Relaxed structures: AgIn2 with Fe on 4 of 8 Ag sites and Al on 5 of 16 In sites

The cell and atoms relaxed within their starting symmetry. The learned potential PET-MAD chose the sites of any additives.

The crystal (Ag4Al5Fe4In11), relaxed in r2SCAN:
{"group": "Cm", "cell": {"a": 13.211, "b": 10.462, "c": 9.376, "beta": 134.31}, "sites": [["Ag", "4b", 0.0317, 0.3748, 0.5446], ["Ag", "4b", 0.4883, 0.3742, 0.4801], ["Al", "2a", 0.0966, 0.5, 0.8724], ["Al", "2a", 0.2778, 0.5, 0.7106], ["Al", "2a", 0.3986, 0.5, 0.1173], ["Al", "4b", 0.2792, 0.2646, 0.8619], ["Fe", "4b", 0.4949, 0.1241, 0.9957], ["Fe", "4b", 0.4951, 0.3771, 0.995], ["In", "2a", 0.0746, 0, 0.8304], ["In", "2a", 0.2316, 0.5, 0.342], ["In", "2a", 0.2456, 0, 0.32], ["In", "2a", 0.2533, 0, 0.686], ["In", "2a", 0.4061, 0, 0.1561], ["In", "4b", 0.0827, 0.2406, 0.3188], ["In", "4b", 0.232, 0.2573, 0.1208], ["In", "4b", 0.4041, 0.2443, 0.6658]]}
